Relaxed point defects in HfZrO4 (P21212)

Each is one defect in a periodic cell, named by the atoms that it adds and removes. Nearby atoms may have rearranged, and its site needn't be the most stable one. Unless it was free, the lattice is the bulk crystal's, which may come from another functional.

Zr in place of one O atom (Hf16O63Zr17, charge +4), loosely relaxed in r2SCAN:
96
Lattice="-9.8898 0 5.7366 -9.8898 0 -5.7366 0 -10.4584 5.7366" pbc="T T T"
Hf -9.982 -0.24 -5.247
O -8.803 -0.922 -3.71
Zr -9.859 -2.669 -3.111
Zr -12.351 -0.041 -2.484
O -6.319 -1.719 -2.008
O -8.552 -3.664 -1.9
O -11.199 -1.69 -1.907
Zr -9.834 -7.854 -0.88
O -8.559 -0.975 -0.897
O -11.208 -4.35 -0.788
O -6.292 -4.323 -0.79
O -13.475 -0.972 -0.806
O -3.596 -0.89 -0.795
O -8.522 -6.296 -0.632
Hf -12.375 -2.675 -0.361
Hf -7.392 -2.617 -0.385
Hf -9.961 -0.162 0.295
Hf -14.903 -5.211 0.428
Hf -4.892 -5.137 0.423
Hf -5.007 -0.071 0.402
Hf -14.762 -0.039 0.4
Hf -9.835 -5.048 0.544
O -10.97 -6.959 0.691
O -13.725 -3.563 0.879
O -8.706 -3.465 0.939
O -3.8 -3.494 0.881
O -11.063 -1.76 0.899
O -15.964 -1.652 0.88
O -6.097 -1.719 0.869
O -6.002 -6.782 0.954
O -1.229 -1.772 0.971
O -6.21 -9.339 1.792
O -13.667 -6.265 1.913
O -10.939 -9.583 2.049
O -3.759 -6.131 2.013
O -1.041 -4.34 2.04
O -8.843 -0.891 2.011
O -8.824 -6.116 2.086
O -15.935 -4.378 2.099
O -10.986 -4.303 2.064
O -6.014 -4.308 2.074
O -3.884 -0.89 2.061
O -13.772 -0.839 2.097
Zr -14.896 -7.898 2.5
Zr -9.913 -7.842 2.543
Zr -4.886 -7.78 2.505
Zr -14.854 -2.617 2.504
Zr -9.911 -2.561 2.614
Zr -4.932 -2.61 2.559
Zr -7.371 -10.452 3.187
Zr -12.433 -5.217 3.23
Zr -2.428 -5.208 3.243
Zr -7.44 -0.049 3.217
Zr -17.284 -5.298 3.306
Zr -7.412 -5.199 3.271
O -8.462 -8.748 3.604
O -1.358 -7.023 3.644
O -11.341 -6.931 3.631
O -13.489 -8.786 3.703
O -6.281 -6.907 3.73
O -13.485 -3.49 3.744
O -3.521 -3.524 3.727
O -6.362 -1.722 3.726
O -3.572 -8.71 3.803
O -8.572 -3.542 3.817
O -16.194 -7.006 3.854
O -11.213 -1.579 3.855
O -16.08 -9.616 4.828
O -6.247 -9.555 4.815
O -11.25 -9.512 4.909
O -8.535 -6.17 4.934
O -13.541 -6.122 4.861
O -3.682 -6.101 4.874
O -11.243 -4.253 4.875
O -8.575 -0.9 4.925
O -6.306 -4.27 4.951
O -1.322 -9.425 5.053
Hf -12.449 -7.84 5.247
Hf -7.348 -7.844 5.254
Hf -12.407 -2.606 5.356
Hf -7.405 -2.572 5.376
Hf -2.798 -7.756 5.483
Hf -16.891 -7.975 5.559
Hf -9.835 -5.073 6.054
O -8.769 -8.868 6.361
O -11.046 -6.813 6.375
O -3.901 -8.849 6.636
O -13.719 -8.746 6.567
O -6.102 -6.938 6.591
O -8.742 -3.46 6.625
Zr -9.914 -7.842 7.619
O -11.01 -9.579 7.731
O -6.144 -9.55 7.713
O -8.789 -6.122 7.766
Zr -12.375 -10.416 9.022
O -8.546 -8.708 9.358

Zr in place of one O atom (Hf16O63Zr17, charge +6), loosely relaxed in r2SCAN:
96
Lattice="-9.8898 0 5.7366 -9.8898 0 -5.7366 0 -10.4584 5.7366" pbc="T T T"
Hf -10.138 -0.388 -5.329
O -8.864 -0.917 -3.756
Zr -9.879 -2.657 -3.07
Zr -7.385 -0.067 -2.517
Zr -12.348 -0.033 -2.474
O -6.326 -1.787 -1.985
O -8.589 -3.648 -1.851
O -11.163 -1.632 -1.834
Zr -9.973 -7.771 -0.977
O -8.553 -1.015 -0.856
O -11.201 -4.359 -0.773
O -6.337 -4.377 -0.79
O -13.442 -0.93 -0.788
O -3.617 -0.905 -0.808
O -8.54 -6.333 -0.608
Hf -12.358 -2.659 -0.332
Hf -7.397 -2.661 -0.332
Hf -14.883 -5.188 0.349
Hf -9.972 -0.17 0.292
Hf -4.92 -5.152 0.448
Hf -5.034 -0.125 0.401
Hf -14.778 -0.001 0.421
Hf -9.841 -5.038 0.589
O -10.915 -7.028 0.698
O -5.989 -6.878 0.872
O -13.667 -3.602 0.91
O -3.807 -3.528 0.926
O -6.097 -1.761 0.904
O -15.936 -1.66 0.875
O -8.679 -3.51 1.039
O -1.311 -1.851 1.044
O -11.058 -1.763 0.963
O -13.534 -6.378 1.738
O -10.847 -9.557 1.973
O -6.092 -9.505 1.972
O -3.763 -6.159 1.98
O -15.89 -4.344 2.023
O -1.019 -4.344 2.034
O -8.849 -0.899 2.048
O -8.861 -6.226 2.095
O -10.987 -4.306 2.092
O -6.037 -4.34 2.08
O -13.704 -0.854 2.08
O -3.886 -0.915 2.093
Zr -14.845 -7.938 2.404
Zr -4.913 -7.829 2.513
Zr -14.826 -2.563 2.483
Zr -4.962 -2.62 2.59
Zr -9.932 -2.539 2.679
Zr -9.996 -7.83 2.759
Zr -12.504 -5.188 3.188
Zr -2.47 -5.162 3.189
Zr -17.308 -5.139 3.165
Zr -7.45 -0.05 3.246
Zr -7.468 -5.206 3.26
O -1.289 -6.983 3.513
O -8.442 -8.778 3.586
O -16.115 -6.839 3.632
O -13.477 -8.773 3.698
O -11.395 -6.85 3.689
O -6.315 -6.901 3.686
O -3.513 -3.495 3.749
O -13.512 -3.485 3.752
O -6.379 -1.706 3.756
O -3.554 -8.677 3.854
O -8.638 -3.572 3.912
O -11.132 -1.475 4.027
O -6.257 -9.591 4.847
O -13.597 -6.114 4.819
O -3.668 -6.087 4.798
O -16.085 -9.529 4.859
O -11.18 -9.41 4.852
O -8.584 -6.221 4.906
O -6.306 -4.257 4.908
O -11.278 -4.23 4.851
O -8.552 -0.868 4.98
O -1.319 -9.372 5.078
Hf -7.325 -7.871 5.228
Hf -16.83 -7.731 5.169
Hf -12.498 -7.805 5.272
Hf -12.479 -2.639 5.358
Hf -7.404 -2.569 5.408
Hf -2.875 -7.708 5.596
Hf -9.837 -5.026 6.004
O -11.043 -6.779 6.34
O -8.737 -8.904 6.35
O -6.019 -6.95 6.497
O -13.696 -8.756 6.595
O -3.876 -8.954 6.656
O -8.689 -3.491 6.706
Zr -9.896 -7.824 7.532
O -10.986 -9.562 7.746
O -6.149 -9.558 7.729
O -8.753 -6.143 7.731
Zr -12.378 -10.372 9.038
O -8.496 -8.688 9.515

Zr in place of one O atom (Hf16O63Zr17, charge -2), loosely relaxed in r2SCAN:
96
Lattice="-9.8898 0 5.7366 -9.8898 0 -5.7366 0 -10.4584 5.7366" pbc="T T T"
Hf -9.909 -0.017 -5.351
O -8.795 -0.883 -3.713
Zr -9.875 -2.579 -3.232
Zr -12.35 0 -2.473
O -8.458 -3.487 -2.098
O -6.308 -1.674 -2.068
O -11.269 -1.729 -2.016
O -8.543 -0.893 -0.869
O -11.286 -4.331 -0.804
O -6.27 -4.294 -0.831
O -13.506 -0.946 -0.829
O -3.566 -0.903 -0.822
O -8.496 -6.126 -0.725
Hf -7.391 -2.574 -0.451
Hf -12.36 -2.644 -0.363
Hf -14.841 -5.283 0.416
Hf -4.931 -5.187 0.414
Hf -14.833 -0.008 0.373
Hf -4.939 -0.004 0.363
Hf -9.876 -5.249 0.543
O -10.971 -7.052 0.634
O -8.857 -3.385 0.589
O -8.717 -8.814 0.813
O -13.753 -3.556 0.813
O -3.783 -3.517 0.82
O -15.973 -1.684 0.801
O -6.047 -1.685 0.785
O -1.099 -1.73 0.802
O -11.058 -1.607 0.785
O -6.083 -6.872 0.87
O -11.223 -4.235 1.912
O -6.033 -4.229 1.936
O -11.061 -9.644 1.962
O -6.027 -9.544 1.999
O -13.761 -6.21 1.984
O -3.851 -6.095 2.041
O -13.737 -0.92 2.001
O -3.833 -0.881 2.008
O -8.759 -0.829 1.991
O -15.934 -4.372 2.05
O -1.1 -4.298 2.1
Zr -9.855 -2.664 2.338
Zr -9.878 -7.834 2.358
Zr -14.874 -2.619 2.442
Zr -14.866 -7.894 2.474
Zr -4.88 -7.856 2.452
Zr -4.921 -2.568 2.47
Zr -7.426 -10.408 3.221
Zr -7.209 -5.267 3.238
Zr -12.317 -0.08 3.213
Zr -17.298 -5.244 3.319
Zr -12.514 -5.22 3.261
Zr -2.467 -5.208 3.321
Zr -7.438 -0.006 3.271
Zr -9.826 -5.256 3.405
O -1.423 -6.977 3.645
O -13.468 -8.752 3.697
O -8.521 -8.751 3.717
O -3.558 -8.814 3.662
O -16.192 -6.961 3.734
O -11.294 -6.983 3.689
O -6.222 -7.034 3.743
O -13.531 -3.459 3.736
O -8.44 -3.474 3.706
O -3.595 -3.497 3.713
O -11.246 -1.765 3.693
O -6.297 -1.697 3.705
O -6.305 -9.57 4.919
O -1.322 -9.575 4.859
O -16.156 -9.517 4.913
O -11.245 -9.545 4.913
O -13.539 -6.17 4.932
O -3.618 -6.182 4.91
O -8.523 -0.905 4.929
O -11.266 -4.344 4.985
O -6.255 -4.307 4.96
O -8.474 -6.099 5.07
Hf -7.433 -7.854 5.307
Hf -2.492 -7.896 5.285
Hf -12.345 -7.837 5.308
Hf -12.344 -2.609 5.316
Hf -7.423 -2.635 5.311
Hf -17.29 -7.827 5.375
Hf -9.864 -10.447 6.106
Hf -9.886 -5.222 6.305
O -13.698 -8.767 6.52
O -3.846 -8.771 6.524
O -8.774 -8.734 6.553
O -6.1 -6.96 6.569
O -11.019 -6.945 6.557
O -8.761 -3.503 6.564
O -10.99 -9.566 7.743
O -6.049 -9.595 7.76
O -8.807 -6.144 7.871
Zr -9.905 -7.884 8.234
O -8.51 -8.723 9.466

Zr in place of one O atom (Hf16O63Zr17, charge -4), loosely relaxed in r2SCAN:
96
Lattice="-9.8898 0 5.7366 -9.8898 0 -5.7366 0 -10.4584 5.7366" pbc="T T T"
Hf -9.931 -0.057 -5.319
O -8.805 -0.948 -3.688
Zr -9.884 -2.618 -3.209
O -8.412 -3.469 -2.134
O -6.293 -1.653 -2.082
O -11.272 -1.736 -2.009
O -8.534 -6.005 -0.889
O -6.242 -4.296 -0.861
O -8.53 -0.889 -0.867
O -11.283 -4.319 -0.801
O -13.507 -0.943 -0.817
O -3.58 -0.891 -0.816
Hf -7.376 -2.583 -0.485
Hf -12.344 -2.645 -0.354
Hf -14.853 -5.279 0.406
Hf -4.916 -5.176 0.412
Hf -4.959 -0.005 0.378
O -11.026 -7.024 0.646
Hf -9.774 -5.307 0.606
O -8.825 -3.375 0.576
O -8.624 -9.036 0.831
O -13.747 -3.559 0.8
O -3.795 -3.492 0.818
O -1.117 -1.784 0.824
O -15.973 -1.663 0.793
O -6.046 -1.692 0.776
O -11.041 -1.607 0.786
O -6.046 -6.859 0.858
O -11.21 -4.224 1.927
O -6.05 -4.213 1.911
O -11.047 -9.675 1.98
O -5.982 -9.548 2.028
O -13.787 -6.209 1.985
O -15.93 -4.333 2.002
O -13.718 -0.915 1.992
O -3.845 -0.878 2.026
O -8.747 -0.794 2.022
O -3.84 -6.06 2.051
O -1.094 -4.338 2.115
Zr -9.759 -7.797 2.212
Zr -9.821 -2.675 2.319
Zr -4.857 -7.832 2.437
Zr -14.871 -2.6 2.421
Zr -14.892 -7.888 2.495
Zr -4.939 -2.571 2.48
Zr -7.44 -10.397 3.183
Zr -7.255 -5.286 3.19
Zr -12.314 -0.084 3.214
Zr -12.34 -10.455 3.271
Zr -17.279 -5.269 3.279
Zr -12.521 -5.224 3.256
Zr -2.446 -5.207 3.372
Zr -9.856 -5.234 3.467
O -1.43 -7 3.646
O -13.475 -8.759 3.691
O -8.507 -8.756 3.704
O -3.552 -8.809 3.655
O -6.235 -7.055 3.722
O -16.204 -6.967 3.741
O -11.286 -6.981 3.68
O -8.443 -3.461 3.721
O -3.595 -3.492 3.712
O -13.536 -3.445 3.719
O -11.248 -1.762 3.697
O -6.302 -1.685 3.713
O -11.25 -9.568 4.939
O -6.313 -9.578 4.927
O -1.339 -9.593 4.886
O -13.546 -6.174 4.926
O -3.63 -6.196 4.911
O -6.246 -4.312 4.937
O -8.543 -0.946 4.936
O -16.193 -9.498 4.953
O -11.325 -4.362 5.028
O -8.471 -6.097 5.071
Hf -7.441 -7.852 5.279
Hf -2.501 -7.913 5.297
Hf -12.313 -7.824 5.262
Hf -7.42 -2.656 5.314
Hf -12.354 -2.609 5.303
Hf -17.439 -7.697 5.488
Hf -9.841 -10.452 6.122
Hf -14.84 -10.424 6.092
Hf -9.889 -5.232 6.301
O -3.861 -8.774 6.529
O -13.688 -8.743 6.506
O -8.774 -8.727 6.546
O -11.02 -6.955 6.557
O -6.112 -6.958 6.565
O -8.769 -3.519 6.563
O -10.98 -9.571 7.76
O -6.067 -9.598 7.782
O -8.79 -6.163 7.826
Zr -9.904 -7.876 8.23
Zr -7.449 -10.421 9.097
O -8.558 -8.69 9.515

Zr in place of one O atom (Hf16O63Zr17, charge +3, atomic moments summing to 0.8 μB), loosely relaxed in r2SCAN:
96
Lattice="-9.8898 0 5.7366 -9.8898 0 -5.7366 0 -10.4584 5.7366" pbc="T T T"
Hf -9.972 -0.245 -5.238
O -8.799 -0.935 -3.705
Zr -9.875 -2.681 -3.132
Zr -12.351 -0.028 -2.476
O -6.319 -1.714 -2.012
O -8.544 -3.627 -1.919
O -11.213 -1.701 -1.934
O -8.552 -0.95 -0.876
Zr -9.812 -7.875 -0.805
O -11.214 -4.342 -0.799
O -6.295 -4.311 -0.789
O -13.469 -0.966 -0.807
O -3.591 -0.896 -0.793
O -8.547 -6.249 -0.661
Hf -12.367 -2.667 -0.366
Hf -7.396 -2.6 -0.385
Hf -9.94 -0.104 0.325
Hf -14.915 -5.207 0.436
Hf -4.911 -5.156 0.422
Hf -4.992 -0.054 0.397
Hf -14.752 -0.048 0.417
Hf -9.85 -5.047 0.538
O -11.014 -6.929 0.709
O -6.026 -6.812 0.922
O -13.734 -3.549 0.864
O -8.713 -3.465 0.919
O -3.812 -3.504 0.87
O -15.962 -1.669 0.868
O -11.047 -1.745 0.88
O -6.088 -1.708 0.856
O -1.233 -1.774 0.957
O -6.198 -9.384 1.81
O -13.693 -6.219 1.945
O -3.792 -6.139 2.017
O -1.061 -4.346 2.042
O -8.826 -0.895 2.013
O -10.938 -9.592 2.055
O -8.838 -6.113 2.08
O -15.949 -4.363 2.095
O -10.996 -4.29 2.062
O -6.02 -4.315 2.072
O -13.76 -0.859 2.097
O -3.88 -0.883 2.06
Zr -14.862 -7.887 2.484
Zr -9.917 -7.845 2.537
Zr -4.924 -7.798 2.491
Zr -14.855 -2.621 2.503
Zr -4.936 -2.609 2.546
Zr -9.904 -2.555 2.594
Zr -7.382 -10.451 3.202
Zr -12.42 -5.223 3.246
Zr -2.447 -5.224 3.24
Zr -7.423 -0.036 3.204
Zr -17.294 -5.284 3.314
Zr -7.422 -5.207 3.267
O -8.476 -8.747 3.614
O -11.329 -6.932 3.65
O -13.468 -8.763 3.7
O -1.42 -7.015 3.671
O -6.302 -6.92 3.723
O -13.485 -3.497 3.738
O -3.529 -3.517 3.721
O -6.358 -1.735 3.719
O -3.591 -8.727 3.775
O -16.169 -6.981 3.821
O -8.563 -3.531 3.788
O -11.221 -1.606 3.839
O -16.038 -9.646 4.817
O -6.255 -9.551 4.826
O -11.25 -9.519 4.911
O -8.536 -6.167 4.925
O -13.522 -6.124 4.887
O -3.708 -6.088 4.875
O -11.248 -4.271 4.892
O -6.318 -4.279 4.949
O -8.571 -0.893 4.923
O -1.308 -9.455 5.034
Hf -7.38 -7.853 5.286
Hf -12.407 -7.833 5.29
Hf -2.78 -7.74 5.415
Hf -12.409 -2.62 5.351
Hf -7.418 -2.579 5.365
Hf -16.891 -7.999 5.464
Hf -9.851 -5.128 6.074
O -8.775 -8.841 6.402
O -11.02 -6.848 6.424
O -13.715 -8.754 6.564
O -3.879 -8.823 6.605
O -6.1 -6.937 6.581
O -8.769 -3.467 6.599
O -11.007 -9.589 7.746
O -6.11 -9.548 7.708
Zr -9.889 -7.842 7.831
O -8.777 -6.092 7.763
Zr -12.368 -10.426 9.021
O -8.437 -8.709 9.352

Zr in place of one O atom (Hf16O63Zr17, charge +1, atomic moments summing to 0.7 μB), loosely relaxed in r2SCAN:
96
Lattice="-9.8898 0 5.7366 -9.8898 0 -5.7366 0 -10.4584 5.7366" pbc="T T T"
Hf -9.906 -0.054 -5.409
O -8.793 -0.858 -3.73
Zr -9.86 -2.545 -3.204
O -8.509 -3.53 -2.027
O -11.277 -1.697 -2.013
O -6.327 -1.702 -2.048
O -8.57 -0.943 -0.874
O -8.501 -6.144 -0.754
O -11.292 -4.297 -0.789
O -6.277 -4.299 -0.837
O -13.519 -0.923 -0.848
O -3.553 -0.904 -0.819
Hf -12.397 -2.605 -0.391
Hf -7.404 -2.607 -0.404
Hf -14.825 -5.262 0.416
Hf -9.894 -5.224 0.354
Hf -4.945 -5.193 0.406
Hf -14.844 -0.009 0.376
O -10.958 -6.958 0.734
O -8.735 -8.824 0.782
O -8.791 -3.506 0.768
O -3.774 -3.535 0.828
O -15.985 -1.708 0.774
O -11.018 -1.65 0.788
O -6.047 -1.68 0.78
O -1.094 -1.728 0.806
O -6.119 -6.861 0.893
O -13.698 -3.565 0.855
O -11.075 -9.625 1.916
O -6.032 -4.224 1.93
O -6.034 -9.558 1.998
O -13.751 -6.181 1.988
O -3.865 -6.108 2.036
O -15.931 -4.348 2.032
O -11.027 -4.277 2.029
O -13.742 -0.91 1.993
O -3.836 -0.878 1.992
O -8.746 -0.841 1.952
O -1.098 -4.278 2.13
Zr -9.854 -7.981 2.349
Zr -4.886 -7.875 2.445
Zr -14.882 -2.6 2.445
Zr -9.861 -2.479 2.369
Zr -14.853 -7.878 2.463
Zr -4.919 -2.559 2.454
Zr -12.378 -10.448 3.241
Zr -7.405 -10.438 3.243
Zr -12.363 -0.035 3.235
Zr -7.093 -5.292 3.256
Zr -17.277 -5.239 3.29
Zr -12.557 -5.174 3.277
Zr -2.509 -5.21 3.295
Zr -9.837 -5.377 3.466
O -11.304 -6.968 3.607
O -8.53 -3.595 3.621
O -8.528 -8.753 3.721
O -3.553 -8.774 3.688
O -13.471 -8.74 3.695
O -16.183 -6.956 3.741
O -1.39 -6.928 3.696
O -3.605 -3.494 3.728
O -13.528 -3.441 3.749
O -11.239 -1.739 3.694
O -6.337 -1.728 3.678
O -6.236 -7.055 3.757
O -1.304 -9.528 4.842
O -6.321 -9.565 4.924
O -16.172 -9.54 4.898
O -11.234 -9.509 4.866
O -3.602 -6.164 4.92
O -13.529 -6.149 4.91
O -6.256 -4.304 4.924
O -8.563 -0.964 4.852
O -11.243 -4.362 4.973
O -8.493 -6.085 5.057
Hf -2.465 -7.862 5.326
Hf -12.358 -7.831 5.304
Hf -12.343 -2.612 5.345
Hf -7.436 -2.639 5.298
Hf -7.423 -7.859 5.354
Hf -17.278 -7.835 5.353
Hf -4.932 -10.452 6.091
Hf -9.88 -10.413 6.056
Hf -9.891 -5.219 6.389
O -13.708 -8.755 6.509
O -3.836 -8.755 6.525
O -8.788 -8.746 6.554
O -11.034 -6.942 6.565
O -6.101 -6.928 6.575
O -8.75 -3.507 6.579
O -11.001 -9.596 7.726
O -6.045 -9.576 7.74
O -8.811 -6.171 7.883
Zr -9.929 -7.911 8.258
Zr -7.399 -10.446 8.99
O -8.506 -8.744 9.458

Zr in place of one O atom (Hf16O63Zr17, charge +5, atomic moments summing to 0.5 μB), loosely relaxed in r2SCAN:
96
Lattice="-9.8898 0 5.7366 -9.8898 0 -5.7366 0 -10.4584 5.7366" pbc="T T T"
Hf -10.062 -0.322 -5.257
O -8.835 -0.91 -3.716
Zr -9.871 -2.667 -3.092
Zr -12.355 -0.029 -2.473
Zr -7.375 -0.032 -2.507
O -6.318 -1.757 -1.99
O -8.569 -3.654 -1.876
O -11.192 -1.665 -1.883
Zr -9.916 -7.84 -0.907
O -8.557 -0.997 -0.865
O -6.312 -4.352 -0.786
O -11.208 -4.35 -0.793
O -13.471 -0.951 -0.794
O -3.613 -0.902 -0.803
O -8.544 -6.294 -0.669
Hf -12.374 -2.662 -0.352
Hf -7.389 -2.639 -0.355
Hf -9.965 -0.161 0.306
Hf -14.898 -5.199 0.379
Hf -4.898 -5.149 0.432
Hf -5.017 -0.1 0.408
Hf -14.776 -0.017 0.429
Hf -9.831 -5.035 0.541
O -10.933 -6.99 0.706
O -5.985 -6.846 0.909
O -13.699 -3.588 0.887
O -3.805 -3.51 0.894
O -11.059 -1.766 0.922
O -15.95 -1.667 0.876
O -6.097 -1.741 0.891
O -8.691 -3.486 0.985
O -1.268 -1.817 0.998
O -13.564 -6.352 1.784
O -6.108 -9.46 1.946
O -10.9 -9.56 2.026
O -3.752 -6.151 1.988
O -1.031 -4.341 2.032
O -8.853 -0.895 2.036
O -8.825 -6.166 2.062
O -15.901 -4.379 2.068
O -10.985 -4.314 2.065
O -6.018 -4.33 2.072
O -13.729 -0.861 2.086
O -3.882 -0.907 2.08
Zr -14.867 -7.916 2.452
Zr -4.892 -7.811 2.525
Zr -14.842 -2.595 2.491
Zr -9.931 -2.557 2.64
Zr -4.95 -2.614 2.573
Zr -9.95 -7.811 2.651
Zr -17.301 -5.225 3.238
Zr -12.464 -5.207 3.2
Zr -2.446 -5.191 3.212
Zr -7.456 -0.042 3.23
Zr -7.439 -5.197 3.257
O -8.456 -8.756 3.596
O -1.29 -7.002 3.586
O -13.49 -8.775 3.714
O -16.167 -6.93 3.743
O -11.354 -6.895 3.668
O -6.298 -6.901 3.705
O -13.492 -3.494 3.736
O -3.516 -3.514 3.729
O -6.378 -1.71 3.734
O -3.556 -8.683 3.853
O -8.606 -3.554 3.856
O -11.182 -1.526 3.923
O -13.571 -6.123 4.823
O -3.681 -6.092 4.822
O -11.259 -4.244 4.848
O -16.111 -9.571 4.872
O -6.261 -9.571 4.857
O -11.232 -9.475 4.899
O -8.562 -6.189 4.9
O -6.307 -4.258 4.925
O -8.571 -0.871 4.955
O -1.334 -9.406 5.089
Hf -7.341 -7.851 5.242
Hf -12.469 -7.825 5.275
Hf -12.443 -2.624 5.344
Hf -16.885 -7.83 5.352
Hf -7.41 -2.562 5.383
Hf -2.846 -7.71 5.576
Hf -9.834 -5.048 6.02
O -8.753 -8.88 6.358
O -11.04 -6.794 6.361
O -6.057 -6.945 6.543
O -13.7 -8.756 6.594
O -3.887 -8.912 6.66
O -8.726 -3.459 6.652
Zr -9.896 -7.827 7.587
O -10.999 -9.565 7.745
O -6.137 -9.556 7.74
O -8.762 -6.113 7.713
Zr -12.385 -10.389 9.032
O -8.536 -8.67 9.383

Zr in place of one O atom (Hf16O63Zr17, charge -1, atomic moments summing to 0.8 μB), loosely relaxed in r2SCAN:
96
Lattice="-9.8898 0 5.7366 -9.8898 0 -5.7366 0 -10.4584 5.7366" pbc="T T T"
Hf -9.903 -0.016 -5.353
O -8.793 -0.88 -3.712
Zr -9.873 -2.574 -3.225
O -8.491 -3.514 -2.058
O -11.275 -1.716 -2.023
O -6.321 -1.705 -2.05
O -8.556 -0.932 -0.855
O -8.508 -6.141 -0.76
O -11.291 -4.3 -0.834
O -6.28 -4.304 -0.833
O -13.513 -0.934 -0.84
O -3.567 -0.903 -0.818
Hf -12.384 -2.616 -0.381
Hf -7.405 -2.603 -0.418
Hf -14.832 -5.278 0.418
Hf -9.913 -5.232 0.386
Hf -4.938 -5.194 0.406
Hf -14.84 -0.011 0.371
Hf -4.939 -0.002 0.37
O -10.975 -6.993 0.686
O -8.824 -3.476 0.697
O -8.715 -8.805 0.805
O -13.733 -3.557 0.825
O -3.781 -3.528 0.821
O -15.974 -1.699 0.79
O -6.052 -1.689 0.786
O -1.101 -1.718 0.806
O -11.048 -1.624 0.777
O -6.099 -6.873 0.877
O -11.162 -4.267 1.899
O -6.029 -4.235 1.934
O -11.037 -9.616 1.969
O -6.031 -9.562 2.005
O -13.756 -6.202 1.985
O -3.859 -6.108 2.032
O -15.929 -4.36 2.045
O -13.739 -0.912 2.003
O -3.83 -0.883 2.004
O -8.767 -0.838 1.984
O -1.106 -4.29 2.096
Zr -4.886 -7.873 2.443
Zr -9.829 -7.837 2.364
Zr -14.873 -2.61 2.443
Zr -9.903 -2.599 2.368
Zr -14.864 -7.889 2.471
Zr -4.926 -2.567 2.464
Zr -12.348 -10.445 3.247
Zr -7.419 -10.434 3.242
Zr -12.341 -0.051 3.227
Zr -7.156 -5.293 3.259
Zr -17.289 -5.241 3.292
Zr -12.519 -5.203 3.257
Zr -2.49 -5.211 3.287
Zr -7.435 -0.007 3.261
Zr -9.812 -5.268 3.397
O -8.432 -3.51 3.649
O -8.526 -8.773 3.733
O -3.554 -8.787 3.677
O -13.462 -8.74 3.692
O -16.188 -6.954 3.734
O -11.283 -6.957 3.681
O -1.404 -6.949 3.674
O -13.52 -3.453 3.737
O -3.604 -3.5 3.714
O -11.253 -1.743 3.701
O -6.306 -1.702 3.7
O -6.214 -7.053 3.759
O -6.312 -9.577 4.928
O -1.32 -9.551 4.869
O -16.162 -9.523 4.908
O -11.247 -9.537 4.908
O -13.534 -6.161 4.92
O -3.607 -6.167 4.912
O -8.535 -0.92 4.914
O -11.247 -4.341 4.97
O -6.254 -4.313 4.957
O -8.473 -6.092 5.08
Hf -7.438 -7.856 5.325
Hf -2.482 -7.876 5.307
Hf -12.346 -7.833 5.304
Hf -12.345 -2.609 5.333
Hf -7.429 -2.638 5.298
Hf -17.284 -7.832 5.358
Hf -9.872 -10.439 6.095
Hf -9.885 -5.226 6.317
O -13.704 -8.765 6.513
O -3.839 -8.767 6.527
O -8.779 -8.742 6.561
O -6.098 -6.953 6.573
O -11.029 -6.942 6.568
O -8.76 -3.503 6.566
O -10.995 -9.576 7.747
O -6.047 -9.593 7.759
O -8.809 -6.153 7.871
Zr -9.913 -7.888 8.242
O -8.51 -8.733 9.462

Zr in place of one O atom (Hf16O63Zr17, charge -3, atomic moments summing to 0.7 μB), loosely relaxed in r2SCAN:
96
Lattice="-9.8898 0 5.7366 -9.8898 0 -5.7366 0 -10.4584 5.7366" pbc="T T T"
Hf -9.931 -0.053 -5.343
O -8.803 -0.925 -3.702
Zr -9.882 -2.603 -3.219
O -8.437 -3.481 -2.113
O -6.303 -1.664 -2.078
O -11.271 -1.733 -2.011
O -8.536 -0.887 -0.869
O -8.514 -6.071 -0.809
O -11.285 -4.324 -0.799
O -6.258 -4.293 -0.844
O -13.508 -0.943 -0.823
O -3.574 -0.898 -0.821
Hf -7.382 -2.575 -0.469
Hf -12.352 -2.642 -0.358
Hf -14.847 -5.282 0.412
Hf -4.922 -5.179 0.413
Hf -4.947 -0.003 0.37
O -10.988 -7.038 0.629
Hf -9.829 -5.265 0.586
O -8.844 -3.369 0.581
O -8.677 -8.962 0.808
O -13.75 -3.558 0.807
O -3.789 -3.503 0.819
O -1.114 -1.772 0.817
O -15.974 -1.671 0.797
O -6.045 -1.687 0.781
O -11.051 -1.605 0.789
O -6.063 -6.861 0.869
O -11.215 -4.22 1.926
O -6.041 -4.214 1.922
O -11.058 -9.667 1.962
O -6.006 -9.543 2.014
O -13.773 -6.212 1.984
O -3.846 -6.073 2.049
O -15.93 -4.356 2.029
O -13.731 -0.916 1.996
O -3.838 -0.877 2.017
O -8.751 -0.805 2.008
O -1.095 -4.326 2.105
Zr -9.821 -7.818 2.274
Zr -9.833 -2.662 2.331
Zr -4.866 -7.842 2.446
Zr -14.873 -2.608 2.429
Zr -14.883 -7.892 2.49
Zr -4.928 -2.564 2.478
Zr -7.437 -10.402 3.197
Zr -7.217 -5.271 3.216
Zr -12.316 -0.082 3.21
Zr -12.342 -10.454 3.267
Zr -17.291 -5.254 3.301
Zr -12.52 -5.226 3.258
Zr -9.834 -5.245 3.442
Zr -2.454 -5.208 3.35
O -1.429 -6.992 3.642
O -13.474 -8.756 3.695
O -3.555 -8.812 3.66
O -8.508 -8.746 3.703
O -16.201 -6.963 3.746
O -11.292 -6.982 3.683
O -6.223 -7.047 3.737
O -13.535 -3.454 3.724
O -8.439 -3.467 3.712
O -3.593 -3.493 3.713
O -11.246 -1.76 3.698
O -6.297 -1.685 3.713
O -11.247 -9.557 4.926
O -6.31 -9.578 4.923
O -1.334 -9.587 4.869
O -16.182 -9.493 4.941
O -13.541 -6.17 4.93
O -3.622 -6.189 4.913
O -8.535 -0.932 4.928
O -11.296 -4.356 5.002
O -6.246 -4.308 4.95
O -8.47 -6.102 5.064
Hf -7.433 -7.856 5.294
Hf -2.496 -7.907 5.29
Hf -12.326 -7.83 5.283
Hf -12.353 -2.613 5.306
Hf -7.421 -2.647 5.312
Hf -17.369 -7.764 5.444
Hf -14.837 -10.441 6.099
Hf -9.853 -10.448 6.114
Hf -9.885 -5.229 6.301
O -13.692 -8.754 6.512
O -3.855 -8.77 6.527
O -8.775 -8.729 6.548
O -6.107 -6.959 6.572
O -11.016 -6.95 6.553
O -8.764 -3.516 6.563
O -10.984 -9.567 7.751
O -6.058 -9.596 7.773
O -8.799 -6.151 7.847
Zr -9.904 -7.879 8.232
Zr -7.445 -10.439 9.056
O -8.534 -8.703 9.49
